Relaxed structures: RbAuS2

In RbAuS2, every Rb atom was replaced by Na or Cs. Each began in the structure of RbAuS2, and the atoms and the lattice relaxed within its symmetry.

RbAuS2 (P4/mbm), relaxed in r2SCAN (VASP):
{"group": "P4/mbm", "cell": {"a": 7.778, "c": 3.546}, "sites": [["Au", "2d", 0, 0.5, 0], ["Rb", "2a", 0, 0, 0], ["S", "4h", 0.1427, 0.6427, 0.5]]}

RbAuS2 (P4/mbm), relaxed in PBEsol (VASP):
{"group": "P4/mbm", "cell": {"a": 7.672, "c": 3.537}, "sites": [["Au", "2d", 0, 0.5, 0], ["Rb", "2a", 0, 0, 0], ["S", "4h", 0.1432, 0.6432, 0.5]]}

RbAuS2 (P4/mbm), relaxed in PBEsol+D3(BJ) (GPAW):
{"group": "P4/mbm", "cell": {"a": 7.435, "c": 3.526}, "sites": [["Au", "2d", 0, 0.5, 0], ["Rb", "2a", 0, 0, 0], ["S", "4h", 0.1494, 0.6494, 0.5]]}

RbAuS2 (P4/mbm), relaxed in BEEF-vdW (VASP):
{"group": "P4/mbm", "cell": {"a": 7.954, "c": 3.609}, "sites": [["Au", "2d", 0, 0.5, 0], ["Rb", "2a", 0, 0, 0], ["S", "4h", 0.1409, 0.6409, 0.5]]}

NaAuS2 (P4/mbm), unstable to distortion according to a learned potential, relaxed in PBEsol (VASP):
{"group": "P4/mbm", "cell": {"a": 6.992, "c": 3.445}, "sites": [["Au", "2d", 0, 0.5, 0], ["Na", "2a", 0, 0, 0], ["S", "4h", 0.162, 0.662, 0.5]]}

NaAuS2 (P4/mbm), unstable to distortion according to a learned potential, relaxed in PBEsol+D3(BJ) (GPAW):
{"group": "P4/mbm", "cell": {"a": 6.776, "c": 3.423}, "sites": [["Au", "2d", 0, 0.5, 0], ["Na", "2a", 0, 0, 0], ["S", "4h", 0.1699, 0.6699, 0.5]]}

NaAuS2 (P4/mbm), unstable to distortion according to a learned potential, relaxed in BEEF-vdW (VASP):
{"group": "P4/mbm", "cell": {"a": 7.121, "c": 3.491}, "sites": [["Au", "2d", 0, 0.5, 0], ["Na", "2a", 0, 0, 0], ["S", "4h", 0.1626, 0.6626, 0.5]]}

CsAuS2 (P4/mbm), relaxed in r2SCAN (VASP):
{"group": "P4/mbm", "cell": {"a": 8.112, "c": 3.595}, "sites": [["Au", "2d", 0, 0.5, 0], ["Cs", "2a", 0, 0, 0], ["S", "4h", 0.135, 0.635, 0.5]]}

CsAuS2 (P4/mbm), relaxed in PBEsol+D3(BJ) (GPAW):
{"group": "P4/mbm", "cell": {"a": 7.741, "c": 3.568}, "sites": [["Au", "2d", 0, 0.5, 0], ["Cs", "2a", 0, 0, 0], ["S", "4h", 0.1416, 0.6416, 0.5]]}

CsAuS2 (P4/mbm), relaxed in BEEF-vdW (VASP):
{"group": "P4/mbm", "cell": {"a": 8.272, "c": 3.661}, "sites": [["Au", "2d", 0, 0.5, 0], ["Cs", "2a", 0, 0, 0], ["S", "4h", 0.1337, 0.6337, 0.5]]}

CsAuS2 (P4/mbm), held on the lattice of RbAuS2, relaxed in r2SCAN (VASP):
{"group": "P4/mbm", "cell": {"a": 7.778, "c": 3.546}, "sites": [["Au", "2d", 0, 0.5, 0], ["Cs", "2a", 0, 0, 0], ["S", "4h", 0.1411, 0.6411, 0.5]]}

CsAuS2 (P4/mbm), held on the lattice of RbAuS2, relaxed in PBEsol (VASP):
{"group": "P4/mbm", "cell": {"a": 7.672, "c": 3.537}, "sites": [["Au", "2d", 0, 0.5, 0], ["Cs", "2a", 0, 0, 0], ["S", "4h", 0.1419, 0.6419, 0.5]]}

CsAuS2 (P4/mbm), held on the lattice of RbAuS2, relaxed in PBEsol+D3(BJ) (GPAW):
{"group": "P4/mbm", "cell": {"a": 7.437, "c": 3.526}, "sites": [["Au", "2d", 0, 0.5, 0], ["Cs", "2a", 0, 0, 0], ["S", "4h", 0.1476, 0.6476, 0.5]]}

CsAuS2 (P4/mbm), held on the lattice of RbAuS2, relaxed in BEEF-vdW (VASP):
{"group": "P4/mbm", "cell": {"a": 7.954, "c": 3.609}, "sites": [["Au", "2d", 0, 0.5, 0], ["Cs", "2a", 0, 0, 0], ["S", "4h", 0.1395, 0.6395, 0.5]]}
